Relaxed structures from a DFT study of the reaction O-H* + SiMe3Cl → O-SiMe3* + HCl (first ligand exchange) on α-cristobalite SiO2(101) with 4.9 single silanols per nm²

They can include metastable forms and reference structures, such as a clean host or a free molecule. Learned potentials proposed many of the starting structures, and made any amorphous part.

A slab (C3ClH25O64Si33), relaxed in r2SCAN+rVV10 with the first 40 atoms held:
126
Lattice="12.8567 0 0 -2.0524 12.6918 0 0 0 27.5" pbc="T T F"
H 7.08 2.814 6
H 3.353 5.987 6
H -0.375 9.16 6
H 8.755 12.333 6
H 1.73 0.184 6.474
H 10.859 3.357 6.474
H 7.132 6.53 6.474
H 3.405 9.703 6.474
O 5.86 1.102 7.332
O 2.133 4.275 7.332
O 11.262 7.448 7.332
O 7.535 10.621 7.332
Si 6.589 2.542 7.355
Si 2.862 5.715 7.355
Si -0.866 8.888 7.355
Si 8.264 12.061 7.355
Si 2.254 0.295 7.843
O 9.267 0.518 7.773
Si 11.383 3.467 7.843
O 5.539 3.691 7.773
Si 7.656 6.64 7.843
O 1.812 6.864 7.773
Si 3.929 9.813 7.843
O 10.941 10.037 7.773
O 0 2.816 7.898
O 9.129 5.989 7.898
O 5.402 9.162 7.898
O 1.675 12.335 7.898
Si 5.232 0.017 8.345
O 2.383 1.84 8.29
Si 1.505 3.19 8.345
O 11.512 5.013 8.29
Si 10.634 6.363 8.345
O 7.785 8.186 8.29
Si 6.907 9.536 8.345
O 4.058 11.358 8.29
O 7.806 2.577 8.414
O 4.078 5.75 8.414
O 0.351 8.923 8.414
O 9.481 12.096 8.414
Si 10.776 11.238 8.849
Si 9.107 1.721 8.852
O 10.408 2.677 8.862
Si 5.377 4.892 8.855
O 6.681 5.846 8.863
Si 1.649 8.067 8.855
O 2.954 9.018 8.865
O -0.774 12.188 8.866
O 5.263 0.63 9.836
O 1.534 3.827 9.825
O 10.672 7.007 9.82
O 6.919 10.167 9.83
O 10.54 10.662 10.339
O 8.933 1.159 10.356
O 5.182 4.327 10.357
O 1.439 7.519 10.362
O 0.113 2.121 11.226
O 9.201 5.323 11.195
Si 9.991 6.736 11.249
Si 4.61 0.373 11.287
Si 0.874 3.551 11.265
O 5.475 8.5 11.256
Si 6.26 9.919 11.279
O 1.75 11.658 11.255
O 3.594 1.588 11.61
O -0.166 4.738 11.607
O 8.966 7.935 11.585
O 5.251 11.126 11.631
Si 9.405 1.373 11.891
Si 5.654 4.524 11.896
Si 1.908 7.689 11.904
Si 11.041 10.837 11.865
O -0.346 10.196 12.037
O 10.877 0.76 12.143
O 7.134 3.925 12.125
O 3.385 7.082 12.108
O 9.522 2.939 12.278
O 5.759 6.086 12.295
O -1.678 12.393 12.275
O 5.761 0.378 12.418
Si 12.431 1.102 12.375
O 2.033 3.574 12.393
Si 8.678 4.31 12.355
O 11.142 6.734 12.385
Si 4.924 7.466 12.384
O 2.003 9.24 12.359
O 7.431 9.917 12.395
Si 1.177 10.629 12.369
Si -0.399 5.866 12.748
Si 8.744 9.044 12.744
O 8.348 0.604 12.83
Si 3.354 2.71 12.753
O 4.617 3.718 12.84
O 0.872 6.862 12.834
O 10.013 10.046 12.835
Si 5.062 12.253 12.79
O -0.18 1.799 13.83
O 8.893 5.048 13.799
O 1.334 11.428 13.773
O 5.069 8.156 13.851
H 0.73 1.764 14.158
O 3.003 1.981 14.167
H 9.789 4.992 14.16
O -0.746 5.141 14.166
H 8.613 7.341 14.181
H 5.963 8.242 14.206
O 8.449 8.294 14.16
H 3.393 1.11 14.313
H -0.419 4.242 14.287
H -0.615 8.727 14.338
H 4.587 10.694 14.311
O 4.966 11.575 14.253
H 1.312 10.971 14.629
H -1.208 11.76 14.878
H 10.824 8.142 15.2
C -0.996 8.464 15.326
H 10.092 11.227 15.511
H -0.415 7.621 15.705
C -1.725 11.43 15.782
Si -0.936 9.906 16.486
H -1.714 12.253 16.499
Cl 1.115 10.363 16.738
H 10.207 9.265 18.118
C 11.276 9.487 18.174
H -1.075 8.612 18.585
H -1.444 10.318 18.867

A slab (C3ClH25O64Si33), relaxed in r2SCAN+rVV10 with the first 40 atoms held:
126
Lattice="12.8567 0 0 -2.0524 12.6918 0 0 0 27.5" pbc="T T F"
H 7.08 2.814 6
H 3.353 5.987 6
H -0.375 9.16 6
H 8.755 12.333 6
H 1.73 0.184 6.474
H 10.859 3.357 6.474
H 7.132 6.53 6.474
H 3.405 9.703 6.474
O 5.86 1.102 7.332
O 2.133 4.275 7.332
O 11.262 7.448 7.332
O 7.535 10.621 7.332
Si 6.589 2.542 7.355
Si 2.862 5.715 7.355
Si -0.866 8.888 7.355
Si 8.264 12.061 7.355
Si 2.254 0.295 7.843
O 9.267 0.518 7.773
Si 11.383 3.467 7.843
O 5.539 3.691 7.773
Si 7.656 6.64 7.843
O 1.812 6.864 7.773
Si 3.929 9.813 7.843
O 10.941 10.037 7.773
O 0 2.816 7.898
O 9.129 5.989 7.898
O 5.402 9.162 7.898
O 1.675 12.335 7.898
Si 5.232 0.017 8.345
O 2.383 1.84 8.29
Si 1.505 3.19 8.345
O 11.512 5.013 8.29
Si 10.634 6.363 8.345
O 7.785 8.186 8.29
Si 6.907 9.536 8.345
O 4.058 11.358 8.29
O 7.806 2.577 8.414
O 4.078 5.75 8.414
O 0.351 8.923 8.414
O 9.481 12.096 8.414
Si 9.108 1.721 8.848
Si 1.65 8.068 8.847
Si 10.778 11.239 8.849
O 10.408 2.678 8.862
Si 5.376 4.89 8.853
O 6.679 5.846 8.864
O 2.954 9.019 8.866
O -0.773 12.19 8.864
O 5.271 0.636 9.835
O 1.55 3.843 9.817
O 10.645 6.997 9.831
O 6.916 10.143 9.841
O 8.942 1.137 10.344
O 5.168 4.302 10.343
O 1.441 7.506 10.347
O 10.557 10.674 10.343
O 0.142 2.125 11.198
Si 4.631 0.373 11.288
Si 0.892 3.558 11.255
O 9.186 5.359 11.266
Si 9.992 6.761 11.287
O 5.479 8.521 11.344
Si 6.29 9.923 11.311
O 1.798 11.645 11.258
O 3.601 1.572 11.623
O -0.158 4.732 11.602
O 5.296 11.152 11.646
O 9.004 7.981 11.653
Si 9.45 1.373 11.863
Si 5.674 4.489 11.871
Si 1.939 7.667 11.875
Si 11.098 10.86 11.857
O -0.294 10.203 11.996
O 10.919 0.751 12.108
O 7.142 3.852 12.064
O 3.407 7.033 12.073
O 9.565 2.942 12.217
O 5.799 6.054 12.248
Si 12.47 1.107 12.349
O 2.057 9.215 12.339
O -1.607 12.419 12.257
O 5.784 0.394 12.421
O 2.052 3.581 12.382
Si 8.668 4.279 12.363
O 11.171 6.731 12.398
Si 4.945 7.412 12.402
O 7.471 9.948 12.414
Si 1.226 10.605 12.362
Si -0.373 5.859 12.745
O 8.406 0.612 12.83
Si 3.365 2.71 12.753
O 4.635 3.707 12.837
O 0.9 6.858 12.815
Si 8.805 9.112 12.803
Si 5.093 12.292 12.782
O 10.079 10.104 12.851
O -0.165 1.82 13.802
O 1.343 11.334 13.81
O 8.768 4.895 13.859
O 5.183 7.92 13.925
H 0.743 1.79 14.138
O 3.002 1.996 14.173
H -0.461 4.196 14.23
O -0.644 5.143 14.183
H 9.641 5.129 14.193
O 4.874 11.633 14.25
H 3.375 1.119 14.323
H 4.548 8.517 14.34
O 8.661 8.475 14.282
H 7.865 7.963 14.455
H 0.046 8.526 14.505
H 1.824 10.859 14.504
H 2.437 6.322 14.762
H 5.66 11.413 14.753
C -0.056 8.434 15.587
C 2.266 6.339 15.838
H -0.821 7.677 15.78
Cl 2.953 9.446 15.891
H -0.42 9.386 15.977
H 1.581 5.52 16.073
H 3.216 6.149 16.342
Si 1.534 7.943 16.406
C 1.397 8.018 18.256
H 0.666 7.283 18.603
H 1.067 9.003 18.59
H 2.352 7.797 18.735

A slab (C3ClH25O64Si33), relaxed in r2SCAN+rVV10 with the first 40 atoms held:
126
Lattice="12.8567 0 0 -2.0524 12.6918 0 0 0 27.5" pbc="T T F"
H 7.08 2.814 6
H 3.353 5.987 6
H -0.375 9.16 6
H 8.755 12.333 6
H 1.73 0.184 6.474
H 10.859 3.357 6.474
H 7.132 6.53 6.474
H 3.405 9.703 6.474
O 5.86 1.102 7.332
O 2.133 4.275 7.332
O 11.262 7.448 7.332
O 7.535 10.621 7.332
Si 6.589 2.542 7.355
Si 2.862 5.715 7.355
Si -0.866 8.888 7.355
Si 8.264 12.061 7.355
Si 2.254 0.295 7.843
O 9.267 0.518 7.773
Si 11.383 3.467 7.843
O 5.539 3.691 7.773
Si 7.656 6.64 7.843
O 1.812 6.864 7.773
Si 3.929 9.813 7.843
O 10.941 10.037 7.773
O 0 2.816 7.898
O 9.129 5.989 7.898
O 5.402 9.162 7.898
O 1.675 12.335 7.898
Si 5.232 0.017 8.345
O 2.383 1.84 8.29
Si 1.505 3.19 8.345
O 11.512 5.013 8.29
Si 10.634 6.363 8.345
O 7.785 8.186 8.29
Si 6.907 9.536 8.345
O 4.058 11.358 8.29
O 7.806 2.577 8.414
O 4.078 5.75 8.414
O 0.351 8.923 8.414
O 9.481 12.096 8.414
Si 9.108 1.721 8.848
Si 1.65 8.068 8.847
Si 10.778 11.239 8.849
O 10.408 2.678 8.862
Si 5.376 4.89 8.853
O 6.679 5.846 8.864
O 2.954 9.019 8.865
O -0.773 12.19 8.864
O 5.27 0.635 9.836
O 1.551 3.843 9.817
O 10.646 6.997 9.831
O 6.915 10.142 9.841
O 8.941 1.137 10.343
O 5.168 4.301 10.342
O 1.441 7.506 10.346
O 10.558 10.674 10.344
O 0.144 2.122 11.196
Si 4.63 0.371 11.29
Si 0.893 3.556 11.254
O 9.186 5.357 11.263
Si 9.993 6.759 11.287
O 5.479 8.518 11.344
Si 6.29 9.921 11.312
O 1.8 11.642 11.261
O 3.6 1.57 11.627
O -0.16 4.727 11.601
O 5.297 11.149 11.65
O 9.004 7.978 11.653
Si 9.45 1.373 11.862
Si 5.674 4.488 11.87
Si 1.938 7.664 11.874
Si 11.098 10.859 11.858
O -0.293 10.202 11.998
O 10.919 0.75 12.104
O 7.142 3.851 12.063
O 3.406 7.03 12.071
O 9.565 2.941 12.218
O 5.8 6.053 12.247
Si 12.47 1.106 12.347
O 2.057 9.211 12.34
O -1.607 12.418 12.259
O 5.784 0.392 12.422
O 2.051 3.58 12.382
Si 8.668 4.278 12.362
O 11.17 6.726 12.399
Si 4.943 7.41 12.402
O 7.471 9.943 12.415
Si 1.226 10.602 12.365
Si -0.373 5.854 12.744
O 8.406 0.611 12.829
Si 3.365 2.71 12.754
O 4.635 3.706 12.837
O 0.899 6.853 12.813
Si 8.807 9.109 12.803
Si 5.093 12.291 12.784
O 10.078 10.103 12.851
O -0.169 1.822 13.8
O 1.346 11.328 13.814
O 8.767 4.898 13.856
O 5.178 7.918 13.924
H 0.738 1.793 14.139
O 3.002 2 14.176
H -0.47 4.186 14.222
O -0.641 5.135 14.181
H 9.639 5.137 14.188
H 3.377 1.125 14.332
H 4.531 8.495 14.349
O 8.667 8.47 14.282
O 4.872 11.637 14.253
H 7.878 7.948 14.455
H 0.067 8.533 14.515
H 1.831 10.854 14.504
H 2.499 6.33 14.733
H 5.658 11.387 14.744
C -0.036 8.398 15.592
C 2.304 6.321 15.805
H -0.784 7.617 15.753
Cl 2.966 9.433 15.895
H 1.613 5.498 16.004
H -0.423 9.327 16.017
H 3.243 6.115 16.325
Si 1.562 7.912 16.398
C 1.433 7.96 18.25
H 0.722 7.204 18.592
H 1.083 8.932 18.598
H 2.396 7.754 18.721

A slab (C3ClH25O64Si33), relaxed in r2SCAN+rVV10 with the first 40 atoms held:
126
Lattice="12.8567 0 0 -2.0524 12.6918 0 0 0 27.5" pbc="T T F"
H 7.08 2.814 6
H 3.353 5.987 6
H -0.375 9.16 6
H 8.755 12.333 6
H 1.73 0.184 6.474
H 10.859 3.357 6.474
H 7.132 6.53 6.474
H 3.405 9.703 6.474
O 5.86 1.102 7.332
O 2.133 4.275 7.332
O 11.262 7.448 7.332
O 7.535 10.621 7.332
Si 6.589 2.542 7.355
Si 2.862 5.715 7.355
Si -0.866 8.888 7.355
Si 8.264 12.061 7.355
Si 2.254 0.294 7.843
O 9.266 0.518 7.774
Si 11.383 3.467 7.843
O 5.539 3.691 7.774
Si 7.656 6.64 7.843
O 1.812 6.864 7.774
Si 3.929 9.813 7.843
O 10.942 10.037 7.774
O 0 2.816 7.898
O 9.129 5.989 7.898
O 5.402 9.162 7.898
O 1.675 12.335 7.898
Si 5.232 0.017 8.345
O 2.383 1.84 8.29
Si 1.505 3.19 8.345
O 11.512 5.013 8.29
Si 10.634 6.363 8.345
O 7.785 8.186 8.29
Si 6.907 9.536 8.345
O 4.058 11.358 8.29
O 7.806 2.577 8.414
O 4.078 5.75 8.414
O 0.351 8.923 8.414
O 9.48 12.096 8.414
Si 10.776 11.237 8.85
Si 9.107 1.721 8.852
O 10.409 2.676 8.863
Si 5.377 4.892 8.855
O 6.68 5.846 8.864
Si 1.649 8.066 8.855
O 2.954 9.018 8.864
O -0.774 12.189 8.866
O 5.262 0.631 9.836
O 1.533 3.824 9.827
O 10.673 7.007 9.82
O 6.92 10.17 9.828
O 10.543 10.661 10.341
O 8.929 1.162 10.356
O 5.182 4.329 10.357
O 1.44 7.515 10.361
O 0.114 2.121 11.234
O 9.206 5.322 11.197
Si 9.993 6.737 11.25
O 5.476 8.5 11.25
Si 4.611 0.377 11.287
Si 0.875 3.552 11.269
Si 6.26 9.919 11.276
O 1.746 11.663 11.254
O 3.598 1.593 11.615
O -0.162 4.741 11.612
O 8.967 7.935 11.583
O 5.25 11.125 11.63
Si 9.404 1.371 11.891
Si 5.658 4.527 11.894
Si 1.912 7.688 11.901
Si 11.043 10.835 11.868
O -0.343 10.196 12.042
O 10.876 0.757 12.135
O 7.137 3.925 12.12
O 3.389 7.081 12.107
O 9.523 2.937 12.281
O 5.765 6.09 12.292
O 2.011 9.241 12.348
O -1.679 12.391 12.28
O 5.763 0.379 12.418
Si 12.428 1.099 12.378
O 2.034 3.575 12.396
Si 8.681 4.309 12.356
O 11.144 6.737 12.386
Si 4.927 7.468 12.38
O 7.432 9.919 12.391
Si 1.182 10.629 12.366
Si -0.395 5.871 12.75
Si 8.742 9.044 12.742
O 8.348 0.602 12.831
Si 3.359 2.716 12.757
O 4.621 3.724 12.841
O 0.874 6.869 12.835
O 10.014 10.042 12.837
Si 5.062 12.251 12.79
O -0.193 1.79 13.837
O 8.892 5.048 13.799
O 5.076 8.162 13.845
O 1.348 11.417 13.775
H 0.711 1.74 14.178
O 3.012 1.994 14.175
H 9.785 4.987 14.166
O -0.742 5.151 14.17
H 8.614 7.341 14.178
H 5.97 8.229 14.204
O 8.436 8.29 14.155
H 3.429 1.14 14.341
H -0.397 4.261 14.305
H 4.625 10.671 14.305
O 4.963 11.57 14.251
H -0.67 8.699 14.362
H 1.367 10.942 14.621
H -1.101 11.741 14.874
H 10.738 8.238 15.247
C -1.057 8.471 15.357
H -0.543 7.584 15.73
H 10.217 11.372 15.653
C -1.566 11.482 15.827
Si -0.859 9.907 16.51
H -1.416 12.314 16.517
Cl 1.223 10.225 16.699
H 10.3 9.357 18.195
C -1.479 9.535 18.219
H -0.998 8.645 18.628
H -1.289 10.367 18.898

A slab (C3H24O64Si33), relaxed in r2SCAN+rVV10 with the first 40 atoms held:
124
Lattice="12.8567 0 0 -2.0524 12.6918 0 0 0 27.5" pbc="T T F"
H 7.08 2.814 6
H 3.353 5.987 6
H -0.375 9.16 6
H 8.755 12.333 6
H 1.73 0.184 6.474
H 10.859 3.357 6.474
H 7.132 6.53 6.474
H 3.405 9.703 6.474
O 5.86 1.102 7.332
O 2.133 4.275 7.332
O 11.262 7.448 7.332
O 7.535 10.621 7.332
Si 6.589 2.542 7.355
Si 2.862 5.715 7.355
Si -0.866 8.888 7.355
Si 8.264 12.061 7.355
Si 2.254 0.295 7.843
O 9.267 0.518 7.773
Si 11.383 3.467 7.843
O 5.539 3.691 7.773
Si 7.656 6.64 7.843
O 1.812 6.864 7.773
Si 3.929 9.813 7.843
O 10.941 10.037 7.773
O 0 2.816 7.898
O 9.129 5.989 7.898
O 5.402 9.162 7.898
O 1.675 12.335 7.898
Si 5.232 0.017 8.345
O 2.383 1.84 8.29
Si 1.505 3.19 8.345
O 11.512 5.013 8.29
Si 10.634 6.363 8.345
O 7.785 8.186 8.29
Si 6.907 9.536 8.345
O 4.058 11.358 8.29
O 7.806 2.577 8.414
O 4.078 5.75 8.414
O 0.351 8.923 8.414
O 9.481 12.096 8.414
Si 10.775 11.238 8.848
Si 9.108 1.72 8.852
O 10.408 2.678 8.862
Si 5.378 4.893 8.854
O 6.681 5.848 8.863
Si 1.649 8.066 8.854
O 2.953 9.019 8.865
O -0.773 12.187 8.866
O 5.252 0.616 9.845
O 1.533 3.832 9.823
O 10.671 7.011 9.819
O 6.924 10.174 9.825
O 10.521 10.664 10.334
O 8.944 1.153 10.355
O 5.194 4.328 10.358
O 1.447 7.499 10.354
O 0.142 2.114 11.236
O 9.214 5.332 11.206
Si 4.622 0.382 11.311
Si 0.879 3.556 11.266
Si 9.998 6.748 11.254
O 5.474 8.516 11.25
Si 6.267 9.931 11.275
O 1.764 11.67 11.331
O 3.615 1.606 11.635
O -0.171 4.733 11.613
O 8.973 7.944 11.596
O 5.26 11.142 11.625
Si 9.43 1.371 11.886
Si 5.679 4.538 11.891
Si 1.924 7.677 11.892
Si 11.05 10.826 11.851
O -0.342 10.169 11.973
O 10.901 0.759 12.138
O 7.153 3.929 12.127
O 3.403 7.073 12.104
O 9.544 2.939 12.26
O 5.788 6.103 12.277
O 2.02 9.228 12.334
O -1.653 12.379 12.273
O 5.784 0.402 12.433
Si 12.458 1.088 12.378
O 2.046 3.602 12.385
Si 8.7 4.308 12.361
O 11.157 6.751 12.383
Si 4.939 7.473 12.375
O 7.436 9.93 12.391
Si 1.161 10.6 12.387
Si -0.392 5.871 12.745
O 8.373 0.608 12.832
Si 3.37 2.749 12.755
O 4.637 3.748 12.845
O 0.891 6.852 12.83
Si 8.746 9.058 12.751
O 10.023 10.05 12.834
Si 5.083 12.264 12.789
O -0.15 1.772 13.838
O 8.923 5.021 13.812
O 5.089 8.16 13.845
O 1.226 11.25 13.86
H 0.769 1.771 14.145
O 3 2.057 14.185
H 9.823 4.97 14.164
O -0.751 5.168 14.171
H 5.984 8.215 14.205
O 8.422 8.327 14.167
O 4.976 11.576 14.248
H -0.383 4.294 14.339
H 8.711 7.412 14.268
H 4.685 10.66 14.29
H 3.462 1.245 14.414
H 0.064 8.465 14.72
H -1.261 9.623 14.886
C -0.311 9.299 15.318
Si 0.931 10.681 15.405
H 2.973 9.294 15.478
H -0.636 12.533 15.881
C 2.542 10.078 16.108
H 3.268 10.89 16.192
H -0.516 8.915 16.321
C 0.253 12.122 16.367
H 3.033 0.237 16.489
H 2.4 9.653 17.104
H -0.042 11.805 17.37

A slab (C3H24O64Si33), relaxed in r2SCAN+rVV10 with the first 40 atoms held:
124
Lattice="12.8567 0 0 -2.0524 12.6918 0 0 0 27.5" pbc="T T F"
H 7.08 2.814 6
H 3.353 5.987 6
H -0.375 9.16 6
H 8.755 12.333 6
H 1.73 0.184 6.474
H 10.859 3.357 6.474
H 7.132 6.53 6.474
H 3.405 9.703 6.474
O 5.86 1.102 7.332
O 2.133 4.275 7.332
O 11.262 7.448 7.332
O 7.535 10.621 7.332
Si 6.589 2.542 7.355
Si 2.862 5.715 7.355
Si -0.866 8.888 7.355
Si 8.264 12.061 7.355
Si 2.254 0.295 7.843
O 9.267 0.518 7.773
Si 11.383 3.467 7.843
O 5.539 3.691 7.773
Si 7.656 6.64 7.843
O 1.812 6.864 7.773
Si 3.929 9.813 7.843
O 10.941 10.037 7.773
O 0 2.816 7.898
O 9.129 5.989 7.898
O 5.402 9.162 7.898
O 1.675 12.335 7.898
Si 5.232 0.017 8.345
O 2.383 1.84 8.29
Si 1.505 3.19 8.345
O 11.512 5.013 8.29
Si 10.634 6.363 8.345
O 7.785 8.186 8.29
Si 6.907 9.536 8.345
O 4.058 11.358 8.29
O 7.806 2.577 8.414
O 4.078 5.75 8.414
O 0.351 8.923 8.414
O 9.481 12.096 8.414
Si 10.775 11.237 8.849
Si 9.107 1.72 8.853
O 10.408 2.676 8.863
Si 5.378 4.894 8.854
O 6.681 5.847 8.864
Si 1.65 8.066 8.854
O 2.954 9.019 8.864
O -0.773 12.187 8.866
O 5.257 0.617 9.844
O 1.533 3.825 9.827
O 10.668 7.006 9.821
O 6.932 10.176 9.823
O 10.522 10.665 10.338
O 8.927 1.156 10.355
O 5.189 4.334 10.359
O 1.452 7.509 10.359
O 0.112 2.118 11.226
O 9.205 5.329 11.211
O 5.466 8.514 11.229
Si 4.61 0.381 11.302
Si 0.867 3.551 11.265
Si 9.991 6.745 11.255
Si 6.26 9.929 11.263
O 1.74 11.674 11.303
O 3.61 1.612 11.618
O -0.172 4.738 11.607
O 8.967 7.944 11.591
O 5.251 11.14 11.599
Si 9.4 1.367 11.89
Si 5.662 4.545 11.895
Si 1.913 7.697 11.901
Si 11.031 10.833 11.862
O -0.36 10.182 12.007
O 10.872 0.755 12.135
O 7.136 3.939 12.138
O 3.394 7.103 12.131
O 9.516 2.933 12.275
O 5.77 6.11 12.285
O 2.002 9.251 12.336
O -1.681 12.389 12.277
O 5.761 0.385 12.437
Si 12.426 1.097 12.371
O 2.025 3.579 12.396
Si 8.684 4.31 12.367
O 11.148 6.749 12.386
Si 4.936 7.489 12.374
O 7.42 9.927 12.389
Si 1.149 10.625 12.388
Si -0.396 5.873 12.744
Si 8.731 9.054 12.749
O 8.344 0.595 12.831
Si 3.361 2.738 12.753
O 4.614 3.756 12.842
O 0.879 6.862 12.826
O 10.005 10.05 12.841
Si 5.059 12.241 12.78
O -0.192 1.798 13.825
O 8.91 5.03 13.816
O 5.131 8.203 13.83
O 1.234 11.318 13.839
H 0.718 1.763 14.153
O 3.028 2.017 14.179
H 9.809 4.975 14.168
O -0.749 5.16 14.166
H 8.679 7.394 14.248
H 6.031 8.199 14.182
O 8.395 8.312 14.158
H 4.849 10.547 14.209
O 4.926 11.508 14.215
H 3.479 1.181 14.342
H -0.403 4.273 14.311
H -0.077 8.672 14.847
H -1.587 11.416 15.096
H 1.635 8.561 15.263
Si 0.827 10.905 15.408
C 0.695 9.054 15.521
H 1.325 0.106 15.788
C -0.805 11.708 15.801
H 3.149 11.192 16.212
H 2.226 12.671 16.443
H 0.425 8.747 16.535
C 2.17 11.581 16.497
H -1.14 11.42 16.801
H 1.988 11.318 17.542

A slab (C3H24O64Si33), relaxed in r2SCAN+rVV10 with the first 40 atoms held:
124
Lattice="12.8567 0 0 -2.0524 12.6918 0 0 0 27.5" pbc="T T F"
H 7.08 2.814 6
H 3.353 5.987 6
H -0.375 9.16 6
H 8.755 12.333 6
H 1.73 0.184 6.474
H 10.859 3.357 6.474
H 7.132 6.53 6.474
H 3.405 9.703 6.474
O 5.86 1.102 7.332
O 2.133 4.275 7.332
O 11.262 7.448 7.332
O 7.535 10.621 7.332
Si 6.589 2.542 7.355
Si 2.862 5.715 7.355
Si -0.866 8.888 7.355
Si 8.264 12.061 7.355
Si 2.254 0.295 7.843
O 9.267 0.518 7.773
Si 11.383 3.467 7.843
O 5.539 3.691 7.773
Si 7.656 6.64 7.843
O 1.812 6.864 7.773
Si 3.929 9.813 7.843
O 10.941 10.037 7.773
O 0 2.816 7.898
O 9.129 5.989 7.898
O 5.402 9.162 7.898
O 1.675 12.335 7.898
Si 5.232 0.017 8.345
O 2.383 1.84 8.29
Si 1.505 3.19 8.345
O 11.512 5.013 8.29
Si 10.634 6.363 8.345
O 7.785 8.186 8.29
Si 6.907 9.536 8.345
O 4.058 11.358 8.29
O 7.806 2.577 8.414
O 4.078 5.75 8.414
O 0.351 8.923 8.414
O 9.481 12.096 8.414
Si 9.107 1.722 8.849
O 10.408 2.677 8.863
Si 5.377 4.89 8.852
O 6.679 5.848 8.863
Si 1.65 8.064 8.854
O 2.952 9.02 8.864
Si 10.78 11.238 8.854
O -0.774 12.194 8.864
O 5.253 0.66 9.821
O 1.526 3.832 9.823
O 10.661 7.012 9.819
O 6.895 10.166 9.833
O 5.189 4.295 10.342
O 8.929 1.157 10.352
O 1.456 7.493 10.354
O 10.589 10.676 10.358
O 0.052 2.186 11.241
O 9.149 5.389 11.22
O 1.726 11.696 11.233
Si 4.566 0.421 11.255
Si 0.845 3.599 11.261
Si 9.966 6.788 11.25
O 5.43 8.561 11.315
Si 6.234 9.967 11.292
O 3.545 1.633 11.572
O -0.169 4.812 11.583
O 8.968 8.015 11.567
O 5.248 11.203 11.624
Si 9.389 1.408 11.883
Si 5.648 4.529 11.879
Si 1.915 7.703 11.895
Si 11.05 10.893 11.897
O 10.846 0.784 12.174
O 9.522 2.98 12.229
O 7.121 3.929 12.151
O 5.76 6.1 12.212
O 3.378 7.084 12.157
O -0.335 10.288 12.154
O 2.033 9.272 12.263
O -1.692 12.46 12.272
O 5.712 0.448 12.392
Si 12.399 1.153 12.389
O 2 3.612 12.396
Si 8.663 4.34 12.363
O 11.114 6.783 12.39
Si 4.923 7.469 12.409
O 7.415 9.984 12.398
Si 1.216 10.656 12.374
Si 3.325 2.744 12.732
Si -0.415 5.924 12.738
Si 8.731 9.11 12.739
O 8.312 0.671 12.835
O 4.593 3.744 12.826
O 0.847 6.93 12.835
O 9.999 10.111 12.846
Si 5.013 12.329 12.767
O -0.217 1.845 13.847
O 8.9 5.029 13.824
O 1.46 11.348 13.834
O 5.124 8.046 13.91
O 2.991 1.995 14.142
O -0.766 5.184 14.146
O 8.397 8.348 14.139
H 3.321 1.094 14.245
H 0.693 1.808 14.176
H 9.81 4.995 14.152
H 8.703 7.439 14.236
H 6.035 8.187 14.198
H 2.353 11.246 14.187
O 4.77 11.645 14.199
H -0.409 4.299 14.284
H 7.714 12.046 14.942
H 7.439 10.368 15.424
H 7.601 1.521 15.739
C 7.224 11.407 15.681
Si 5.398 11.745 15.744
H 4.602 9.474 16.27
C 7.11 0.774 16.367
H 6.039 0.992 16.366
C 4.485 10.459 16.726
H 7.687 11.608 16.651
H 3.415 10.678 16.777
H 7.473 0.908 17.388
H 4.857 10.405 17.752
